Relaxed structures from a DFT study of N on Sb's site in free-standing monolayer antimonene (buckled honeycomb)

They can include metastable forms and reference structures, such as a clean host or a free molecule. Learned potentials proposed many of the starting structures, and made any amorphous part.

A slab (NSb71, charge -2, net moment 2 μB), relaxed in r2SCAN+rVV10:
72
Lattice="24.4254 0 0 -12.2127 21.153 0 0 0 18" pbc="T T F"
Sb 0.301 0.167 8.086
Sb 3.781 0.198 8.065
Sb 2.067 3.171 8.062
Sb 8.009 0.003 8.239
Sb 12.162 0.005 8.227
Sb 16.325 0.035 8.188
Sb 20.488 0.006 8.215
Sb 6.097 3.523 8.181
Sb 10.155 3.53 8.217
Sb 14.267 3.529 8.222
Sb 18.321 3.527 8.223
Sb 22.379 3.533 8.153
Sb 0.06 6.947 8.208
Sb 8.133 7.04 8.24
Sb 20.356 7.044 8.24
Sb 4.075 14.088 8.22
Sb 8.198 14.116 8.245
Sb 2.026 17.63 8.197
Sb 6.151 17.645 8.191
Sb 14.247 17.605 8.192
Sb -6.171 17.725 8.226
Sb 10.252 17.727 8.245
Sb 4.011 6.938 8.254
Sb 12.219 7.062 8.274
Sb 16.289 7.059 8.31
Sb 2.025 10.539 8.274
Sb 6.092 10.533 8.273
Sb -6.106 10.583 8.326
Sb -2.038 10.569 8.291
Sb 10.188 10.6 8.28
Sb 14.252 10.587 8.344
Sb -4.085 14.107 8.305
Sb -0.041 14.078 8.268
Sb 12.214 14.102 8.289
Sb 16.272 14.109 8.286
Sb -2.079 17.632 8.263
N 2.041 1.175 8.838
Sb 0.095 4.522 9.737
Sb 5.874 1.187 9.782
Sb 10.098 1.177 9.822
Sb 14.263 1.169 9.804
Sb 18.384 1.17 9.808
Sb 22.61 1.193 9.756
Sb 3.962 4.491 9.787
Sb 8.127 4.688 9.842
Sb 12.195 4.683 9.842
Sb 20.401 4.689 9.837
Sb -1.978 8.127 9.836
Sb 2.058 15.295 9.832
Sb 6.105 15.304 9.814
Sb -0.002 18.807 9.832
Sb 4.089 18.799 9.783
Sb 8.169 18.825 9.841
Sb -8.246 18.979 9.756
Sb 12.334 18.991 9.78
Sb 16.294 4.66 9.871
Sb 2.023 8.171 9.872
Sb 6.066 8.152 9.854
Sb 10.157 8.21 9.872
Sb 14.243 8.214 9.929
Sb 18.355 8.212 9.907
Sb -0.004 11.739 9.897
Sb 4.066 11.748 9.862
Sb -4.051 11.759 9.922
Sb 8.141 11.765 9.865
Sb 12.187 11.775 9.931
Sb 16.297 11.782 9.939
Sb -2.045 15.284 9.899
Sb 10.202 15.343 9.866
Sb 14.266 15.326 9.894
Sb -6.157 15.38 9.866
Sb -4.119 18.825 9.868

A slab (NSb71, charge -2), relaxed in HSE06:
72
Lattice="24.4802 0 0 -12.2401 21.2005 0 0 0 18" pbc="T T F"
Sb 0.284 0.164 8.075
Sb 3.797 0.164 8.075
Sb 2.04 3.205 8.075
Sb 12.17 0.016 8.179
Sb 16.393 0.015 8.179
Sb 14.281 3.559 8.2
Sb -2.016 10.531 8.18
Sb 2.043 10.515 8.231
Sb 6.1 10.531 8.188
Sb 10.223 10.588 8.206
Sb 18.339 10.588 8.198
Sb -0.011 14.126 8.179
Sb 4.095 14.126 8.184
Sb -4.127 14.187 8.175
Sb 8.21 14.187 8.184
Sb -2.113 17.711 8.225
Sb 2.042 17.682 8.18
Sb 6.197 17.71 8.229
Sb 8.01 0.002 8.278
Sb 20.553 0.002 8.278
Sb -2.043 3.537 8.257
Sb 6.126 3.536 8.26
Sb 10.163 3.54 8.273
Sb 18.398 3.539 8.268
Sb 0.076 6.936 8.279
Sb 4.007 6.936 8.283
Sb 8.147 7.032 8.277
Sb 20.416 7.032 8.269
Sb 12.252 7.075 8.304
Sb 16.309 7.074 8.3
Sb 14.281 10.587 8.302
Sb 12.265 14.163 8.272
Sb 16.297 14.164 8.268
Sb -10.198 17.662 8.258
Sb -6.196 17.799 8.276
Sb 10.279 17.799 8.28
N 2.041 1.178 8.754
Sb 14.282 1.168 9.736
Sb -4.071 11.785 9.734
Sb 8.153 11.785 9.744
Sb 5.855 1.162 9.803
Sb 10.15 1.156 9.827
Sb 18.413 1.158 9.825
Sb 22.708 1.165 9.802
Sb 0.146 4.488 9.802
Sb 3.935 4.486 9.804
Sb 16.316 4.674 9.85
Sb -1.995 8.211 9.826
Sb 6.077 8.209 9.833
Sb 18.391 8.269 9.849
Sb -0.01 11.759 9.779
Sb 4.091 11.759 9.783
Sb 16.357 11.793 9.85
Sb -2.062 15.312 9.774
Sb 2.041 15.312 9.766
Sb 6.144 15.313 9.781
Sb -6.126 15.367 9.822
Sb 10.21 15.368 9.828
Sb -0.011 18.864 9.776
Sb 4.093 18.865 9.778
Sb -8.278 19.082 9.802
Sb 12.363 19.083 9.803
Sb 8.138 4.697 9.904
Sb 12.247 4.673 9.853
Sb 20.424 4.698 9.898
Sb 2.041 8.199 9.9
Sb 14.282 8.245 9.925
Sb 10.173 8.268 9.857
Sb 12.207 11.793 9.854
Sb 14.283 15.338 9.899
Sb -4.118 18.867 9.895
Sb 8.202 18.869 9.899

A slab (NSb71, charge +1, net moment 1 μB), relaxed in HSE06:
72
Lattice="24.4802 0 0 -12.2401 21.2005 0 0 0 18" pbc="T T F"
Sb 3.818 0.149 8.124
Sb 0.263 0.151 8.099
Sb 2.039 3.229 8.099
Sb 6.181 3.566 8.115
Sb 22.379 3.568 8.121
Sb 8.166 7.067 8.146
Sb 10.201 10.606 8.148
Sb 14.283 17.602 8.131
Sb 10.202 3.536 8.157
Sb 14.283 3.531 8.161
Sb 18.362 3.54 8.168
Sb 0.068 7.008 8.18
Sb 4.014 7.01 8.171
Sb 12.241 7.067 8.16
Sb 16.328 7.067 8.173
Sb 20.397 7.067 8.169
Sb -6.114 10.606 8.171
Sb -2.009 10.586 8.235
Sb 6.09 10.587 8.214
Sb 14.285 10.607 8.169
Sb -8.16 14.136 8.176
Sb 12.248 14.135 8.162
Sb -4.078 14.172 8.247
Sb 8.16 14.173 8.221
Sb -6.136 17.758 8.212
Sb 10.22 17.758 8.187
Sb -4.164 21.17 8.201
Sb -0.028 21.183 8.236
Sb 4.113 21.184 8.232
Sb 8.248 21.173 8.188
Sb 2.039 10.595 8.261
Sb -0.002 14.137 8.291
Sb 4.08 14.137 8.279
Sb -2.05 17.675 8.285
Sb 2.039 17.67 8.289
Sb 6.129 17.675 8.267
N 2.041 1.179 8.688
Sb 5.979 1.236 9.722
Sb 22.589 1.228 9.715
Sb 0.031 4.563 9.71
Sb 4.05 4.566 9.703
Sb -8.279 18.945 9.735
Sb 12.353 18.952 9.718
Sb 10.129 1.203 9.792
Sb 14.283 1.2 9.803
Sb 18.439 1.198 9.789
Sb 8.184 4.729 9.778
Sb 12.244 4.709 9.771
Sb 16.317 4.708 9.78
Sb 20.38 4.726 9.794
Sb -2.014 8.17 9.789
Sb 2.044 8.208 9.841
Sb 6.102 8.172 9.77
Sb 14.28 8.246 9.775
Sb 10.198 8.253 9.763
Sb 18.364 8.252 9.785
Sb -4.094 11.768 9.813
Sb 8.178 11.769 9.787
Sb 12.233 11.778 9.772
Sb 16.326 11.779 9.785
Sb 14.278 15.287 9.797
Sb -6.173 15.367 9.807
Sb 10.254 15.368 9.783
Sb -0.001 11.762 9.882
Sb 4.089 11.762 9.87
Sb -2.053 15.317 9.896
Sb 2.044 15.312 9.901
Sb 6.139 15.315 9.875
Sb -4.11 18.868 9.875
Sb -0.008 18.861 9.89
Sb 4.093 18.859 9.882
Sb 8.194 18.865 9.853

A slab (NSb71, charge -1, net moment 1 μB), relaxed in HSE06:
72
Lattice="24.4802 0 0 -12.2401 21.2005 0 0 0 18" pbc="T T F"
Sb 12.261 20.899 7.77
Sb -9.246 21.191 7.768
Sb -6.288 17.845 8.143
Sb 2.51 3.378 8.202
Sb -1.838 3.504 8.166
Sb 14.197 17.444 8.178
Sb 10.099 17.494 8.228
Sb -2.18 17.786 8.236
Sb 8.309 21.167 8.22
Sb 16.368 0.007 8.303
Sb 12.19 0.064 8.321
Sb 7.902 0.203 8.289
Sb 18.448 3.514 8.304
Sb 6.222 3.711 8.345
Sb 0.143 6.942 8.323
Sb -4.01 7.017 8.307
Sb 4.117 7.212 8.305
Sb -2.026 10.591 8.294
Sb 2.017 10.649 8.309
Sb -4.154 14.204 8.259
Sb -0.066 14.196 8.26
Sb 4.06 14.15 8.325
Sb 1.969 17.71 8.276
Sb 6.075 17.659 8.294
Sb 14.333 3.559 8.434
Sb 6.167 10.62 8.442
Sb 18.361 10.557 8.379
Sb 16.267 14.067 8.363
Sb 10.249 3.592 8.464
Sb 16.354 7.05 8.48
Sb 12.208 14.026 8.5
Sb 8.154 14.069 8.451
Sb 8.219 7.064 8.561
Sb 12.272 7.071 8.614
Sb 10.215 10.558 8.618
Sb 14.284 10.561 8.579
N 3.408 1.633 8.917
Sb 22.796 1.077 9.643
Sb 12.185 18.779 9.644
Sb -8.444 19.084 9.611
Sb 5.423 1.358 9.727
Sb 0.248 4.493 9.834
Sb 20.592 4.611 9.843
Sb -2.118 15.416 9.835
Sb -6.21 15.488 9.806
Sb 8.17 18.824 9.84
Sb -4.27 18.995 9.794
Sb 14.308 1.143 9.935
Sb 18.499 1.133 9.861
Sb 10.066 1.162 9.92
Sb 4.181 4.89 9.914
Sb -1.945 8.185 9.873
Sb 2.057 8.303 9.926
Sb -4.068 11.831 9.882
Sb 4.045 11.806 9.944
Sb -0.032 11.85 9.885
Sb 6.08 15.337 9.949
Sb 1.981 15.351 9.874
Sb 4.034 18.847 9.89
Sb -0.1 18.88 9.864
Sb 16.45 4.647 10.01
Sb 18.482 8.2 9.988
Sb 6.101 8.275 10.042
Sb 10.166 15.297 10.031
Sb 14.277 15.273 10
Sb 8.208 4.676 10.118
Sb 12.311 4.654 10.123
Sb 8.127 11.782 10.137
Sb 16.4 11.774 10.055
Sb 10.216 8.218 10.231
Sb 14.368 8.205 10.179
Sb 12.257 11.749 10.202

A slab (NSb71, charge -2), relaxed in HSE06:
72
Lattice="24.4802 0 0 -12.2401 21.2005 0 0 0 18" pbc="T T F"
Sb 11.598 20.833 7.796
Sb 4.069 14.125 8.332
Sb 2.023 17.671 8.34
Sb 12.189 0.04 8.41
Sb 16.298 0.025 8.374
Sb 20.432 0.015 8.406
Sb 3.879 0.325 8.391
Sb 2.219 3.198 8.392
Sb -1.984 3.536 8.376
Sb 6.125 10.542 8.396
Sb 2.029 10.553 8.412
Sb -0.044 14.114 8.396
Sb 8.166 14.111 8.359
Sb -10.172 17.72 8.375
Sb -2.09 17.688 8.42
Sb 6.159 17.697 8.351
Sb 10.226 17.699 8.401
Sb 8.125 0.052 8.468
Sb 18.38 3.507 8.468
Sb 6.178 3.571 8.517
Sb 10.236 3.572 8.536
Sb 14.311 3.563 8.516
Sb 0.095 6.91 8.497
Sb 4.102 7.013 8.461
Sb 20.406 7.03 8.514
Sb 8.207 7.083 8.529
Sb -2.039 10.543 8.487
Sb 10.238 10.618 8.504
Sb 18.349 10.598 8.545
Sb -4.133 14.17 8.49
Sb 12.225 14.171 8.459
Sb 16.289 14.164 8.514
Sb -6.21 17.834 8.502
Sb 12.276 7.091 8.596
Sb 16.327 7.09 8.579
Sb 14.302 10.6 8.575
N 2.474 1.429 9.254
Sb 22.587 1.104 9.838
Sb 12.248 19.014 9.838
Sb 2.033 15.31 9.936
Sb 6.114 15.318 9.92
Sb 4.079 18.841 9.929
Sb 14.272 1.14 10.017
Sb 0.135 4.48 10.022
Sb 0.016 11.771 10.022
Sb 4.086 11.779 9.953
Sb 8.119 11.798 10.001
Sb 10.133 15.249 10.042
Sb -2.041 15.333 10.027
Sb 14.239 15.411 10.048
Sb 0 18.854 9.964
Sb 8.181 18.861 9.991
Sb -8.298 19.082 10.024
Sb 6.085 1.201 10.08
Sb 10.182 1.174 10.073
Sb 18.27 1.158 10.053
Sb 20.465 4.633 10.051
Sb 4.079 4.676 10.078
Sb 8.195 4.737 10.138
Sb 16.387 4.681 10.117
Sb -1.967 8.147 10.069
Sb 2.082 8.222 10.056
Sb 6.103 8.239 10.062
Sb 18.405 8.242 10.15
Sb 10.211 8.294 10.147
Sb -4.061 11.793 10.088
Sb 16.335 11.824 10.149
Sb 12.242 11.857 10.107
Sb -6.172 15.429 10.072
Sb -4.083 18.9 10.064
Sb 12.283 4.705 10.155
Sb 14.311 8.268 10.204

A slab (NSb71, charge +1, net moment 1 μB), relaxed in rev-vdW-DF2:
72
Lattice="24.5874 0 0 -12.2937 21.2933 0 0 0 18" pbc="T T F"
Sb 0.317 0.184 8.072
Sb 3.788 0.178 8.079
Sb 2.048 3.186 8.077
Sb 22.517 3.562 8.144
Sb 14.343 17.718 8.146
Sb 6.168 3.562 8.151
Sb 10.238 3.559 8.219
Sb 14.341 3.555 8.232
Sb 18.445 3.554 8.212
Sb 0.068 6.987 8.237
Sb 4.028 7.013 8.222
Sb 8.197 7.092 8.213
Sb 20.484 7.087 8.218
Sb 6.12 10.622 8.243
Sb 10.244 10.645 8.227
Sb 18.431 10.641 8.237
Sb 8.202 14.225 8.24
Sb 12.297 14.196 8.208
Sb 16.377 14.194 8.22
Sb 10.284 17.843 8.211
Sb -6.207 17.862 8.243
Sb -4.221 21.28 8.237
Sb 8.313 21.286 8.22
Sb 16.423 -0.001 8.25
Sb 12.29 7.098 8.257
Sb 16.392 7.095 8.262
Sb -2.034 10.61 8.262
Sb 2.035 10.618 8.264
Sb 14.339 10.647 8.259
Sb -4.123 14.23 8.263
Sb -0.024 14.192 8.271
Sb 4.089 14.192 8.257
Sb -2.09 17.761 8.275
Sb 2.032 17.754 8.264
Sb 6.156 17.758 8.25
Sb -0.042 21.291 8.255
N 2.058 1.182 8.888
Sb 5.95 1.212 9.798
Sb 22.75 1.213 9.784
Sb 0.083 4.525 9.799
Sb 4.028 4.557 9.784
Sb 10.295 15.446 9.848
Sb -8.329 19.096 9.804
Sb 12.414 19.08 9.775
Sb 10.166 1.193 9.865
Sb 14.351 1.186 9.879
Sb 18.539 1.19 9.857
Sb 8.188 4.727 9.861
Sb 12.298 4.717 9.892
Sb 16.415 4.711 9.891
Sb 20.518 4.716 9.859
Sb -2.004 8.191 9.87
Sb 2.057 8.242 9.912
Sb 6.118 8.211 9.854
Sb 10.236 8.285 9.887
Sb 14.354 8.28 9.914
Sb 18.472 8.279 9.896
Sb -4.096 11.826 9.888
Sb 0.006 11.817 9.919
Sb 4.099 11.818 9.904
Sb 8.202 11.831 9.87
Sb 12.29 11.848 9.886
Sb 16.41 11.843 9.896
Sb -2.059 15.389 9.924
Sb 2.05 15.379 9.909
Sb 6.158 15.387 9.897
Sb 14.344 15.398 9.859
Sb -6.199 15.453 9.871
Sb -0.012 18.934 9.917
Sb 4.112 18.93 9.905
Sb 8.231 18.942 9.891
Sb -4.133 18.951 9.928

A slab (NSb71), relaxed in rev-vdW-DF2:
72
Lattice="24.5874 0 0 -12.2937 21.2933 0 0 0 18" pbc="T T F"
Sb 0.312 0.181 8.083
Sb 3.786 0.18 8.083
Sb 2.049 3.187 8.082
Sb 6.169 3.559 8.158
Sb 10.239 3.552 8.221
Sb 14.343 3.551 8.236
Sb 18.447 3.552 8.224
Sb 22.517 3.559 8.159
Sb 0.072 6.999 8.235
Sb 4.026 6.999 8.234
Sb 8.196 7.086 8.209
Sb 12.291 7.092 8.241
Sb 16.396 7.092 8.243
Sb 20.489 7.086 8.212
Sb 6.122 10.616 8.249
Sb 10.247 10.643 8.21
Sb 14.343 10.649 8.23
Sb 18.439 10.643 8.213
Sb 8.208 14.233 8.25
Sb 12.301 14.2 8.201
Sb 16.385 14.2 8.201
Sb 14.343 17.722 8.152
Sb -6.193 17.857 8.235
Sb 10.292 17.857 8.236
Sb -4.216 21.28 8.243
Sb 8.314 21.28 8.245
Sb -2.024 10.616 8.251
Sb 2.049 10.621 8.268
Sb -4.11 14.232 8.25
Sb -0.005 14.193 8.273
Sb 4.104 14.193 8.273
Sb -2.069 17.759 8.276
Sb 2.05 17.753 8.281
Sb 6.169 17.759 8.278
Sb -0.036 21.288 8.269
Sb 4.135 21.288 8.27
N 2.049 1.182 8.888
Sb 5.94 1.211 9.792
Sb 22.745 1.212 9.793
Sb 0.078 4.539 9.789
Sb 4.02 4.539 9.788
Sb 6.114 8.199 9.848
Sb -6.202 15.446 9.847
Sb 10.301 15.446 9.846
Sb 14.343 15.391 9.839
Sb -8.324 19.089 9.788
Sb 12.423 19.089 9.788
Sb 10.157 1.195 9.864
Sb 14.343 1.191 9.881
Sb 18.529 1.195 9.866
Sb 8.181 4.725 9.852
Sb 12.286 4.72 9.876
Sb 16.399 4.72 9.878
Sb 20.505 4.725 9.854
Sb -2.015 8.2 9.85
Sb 2.05 8.243 9.905
Sb 10.229 8.284 9.86
Sb 14.343 8.283 9.875
Sb 18.457 8.284 9.863
Sb -4.106 11.825 9.858
Sb 0.001 11.815 9.905
Sb 4.098 11.815 9.904
Sb 8.205 11.825 9.856
Sb 12.285 11.842 9.853
Sb 16.401 11.842 9.855
Sb -2.061 15.384 9.907
Sb 2.049 15.376 9.91
Sb 6.16 15.384 9.907
Sb -4.131 18.945 9.912
Sb -0.012 18.932 9.917
Sb 4.111 18.931 9.918
Sb 8.231 18.944 9.913

A slab (NSb71, charge -1, net moment 1 μB), relaxed in rev-vdW-DF2:
72
Lattice="24.5874 0 0 -12.2937 21.2933 0 0 0 18" pbc="T T F"
Sb 0.292 0.169 8.057
Sb 3.807 0.168 8.059
Sb 2.049 3.212 8.058
Sb 12.243 0.005 8.221
Sb 16.443 0.006 8.22
Sb 6.163 3.558 8.188
Sb 10.227 3.556 8.246
Sb 14.343 3.565 8.229
Sb 18.459 3.557 8.247
Sb 22.522 3.559 8.19
Sb 0.069 6.989 8.246
Sb 4.028 6.989 8.244
Sb 8.194 7.079 8.245
Sb 20.492 7.079 8.25
Sb -2.029 10.6 8.224
Sb 2.048 10.593 8.245
Sb 6.126 10.6 8.218
Sb 10.259 10.639 8.227
Sb 18.427 10.639 8.234
Sb -4.128 14.237 8.226
Sb -0.01 14.19 8.226
Sb 4.107 14.19 8.223
Sb 8.226 14.237 8.219
Sb 12.31 14.208 8.247
Sb 14.343 17.726 8.191
Sb -2.096 17.771 8.248
Sb 2.049 17.756 8.224
Sb 6.193 17.772 8.244
Sb -6.206 17.859 8.249
Sb 10.304 17.859 8.244
Sb -4.227 21.287 8.247
Sb 8.325 21.288 8.245
Sb 12.301 7.102 8.291
Sb 16.386 7.102 8.293
Sb 14.343 10.64 8.293
Sb 16.377 14.208 8.251
N 2.049 1.183 8.812
Sb 5.912 1.192 9.794
Sb 14.343 1.178 9.827
Sb 22.773 1.191 9.793
Sb 0.111 4.525 9.794
Sb 3.988 4.525 9.792
Sb -4.093 11.832 9.833
Sb 8.191 11.832 9.825
Sb 2.05 15.379 9.85
Sb -8.32 19.127 9.795
Sb 12.417 19.127 9.793
Sb 10.174 1.177 9.856
Sb 18.512 1.176 9.855
Sb 8.172 4.719 9.887
Sb 12.291 4.705 9.891
Sb 16.394 4.705 9.892
Sb 20.514 4.718 9.889
Sb -2.007 8.222 9.858
Sb 2.05 8.237 9.908
Sb 6.106 8.223 9.853
Sb 10.22 8.292 9.89
Sb 14.342 8.281 9.943
Sb 18.465 8.291 9.895
Sb -0.003 11.815 9.859
Sb 4.102 11.815 9.856
Sb 12.271 11.846 9.892
Sb 16.413 11.846 9.896
Sb -6.176 15.444 9.86
Sb -2.063 15.383 9.861
Sb 6.162 15.383 9.856
Sb 10.274 15.444 9.854
Sb 14.342 15.407 9.89
Sb -4.135 18.95 9.911
Sb -0.011 18.938 9.859
Sb 4.109 18.938 9.857
Sb 8.233 18.949 9.907

A slab (NSb71, charge -2), relaxed in rev-vdW-DF2:
72
Lattice="24.5874 0 0 -12.2937 21.2933 0 0 0 18" pbc="T T F"
Sb 0.276 0.16 8.021
Sb 3.821 0.16 8.023
Sb 2.049 3.23 8.024
Sb 12.22 0.012 8.158
Sb 16.463 0.012 8.156
Sb 6.159 3.557 8.213
Sb 14.342 3.582 8.196
Sb 22.525 3.557 8.209
Sb 0.075 6.976 8.25
Sb -2.023 10.578 8.162
Sb 2.048 10.562 8.213
Sb 6.121 10.577 8.163
Sb 10.272 10.63 8.2
Sb 18.412 10.631 8.199
Sb -0.014 14.187 8.164
Sb 4.111 14.187 8.163
Sb -4.145 14.252 8.161
Sb 8.242 14.252 8.16
Sb 14.343 17.729 8.21
Sb -2.123 17.786 8.21
Sb 2.048 17.759 8.161
Sb 6.219 17.786 8.207
Sb -6.216 17.871 8.249
Sb 10.313 17.871 8.246
Sb -4.243 21.289 8.248
Sb 8.339 21.289 8.244
Sb 10.215 3.558 8.259
Sb 18.468 3.558 8.256
Sb 4.022 6.975 8.251
Sb 8.189 7.069 8.262
Sb 12.311 7.109 8.314
Sb 16.373 7.109 8.313
Sb 20.496 7.069 8.259
Sb 14.342 10.626 8.314
Sb 12.315 14.216 8.26
Sb 16.369 14.216 8.26
N 2.048 1.183 8.734
Sb 14.342 1.168 9.748
Sb 5.88 1.174 9.791
Sb 10.193 1.159 9.84
Sb 18.492 1.159 9.836
Sb 22.804 1.174 9.787
Sb 0.139 4.505 9.79
Sb 3.957 4.505 9.792
Sb -2.004 8.247 9.842
Sb 6.1 8.248 9.843
Sb -4.086 11.837 9.752
Sb -0.013 11.811 9.796
Sb 4.11 11.811 9.796
Sb 8.182 11.837 9.753
Sb -6.153 15.435 9.841
Sb -2.072 15.377 9.795
Sb 2.049 15.379 9.781
Sb 6.169 15.377 9.793
Sb 10.25 15.436 9.84
Sb -0.01 18.948 9.793
Sb 4.107 18.948 9.791
Sb -8.322 19.163 9.789
Sb 12.419 19.163 9.788
Sb 8.167 4.715 9.91
Sb 12.3 4.69 9.888
Sb 16.385 4.689 9.886
Sb 20.517 4.715 9.906
Sb 2.048 8.234 9.91
Sb 10.212 8.307 9.89
Sb 18.473 8.307 9.888
Sb 12.254 11.845 9.889
Sb 16.431 11.845 9.889
Sb 14.342 15.412 9.908
Sb -4.138 18.951 9.907
Sb 8.235 18.951 9.903
Sb 14.342 8.281 9.979
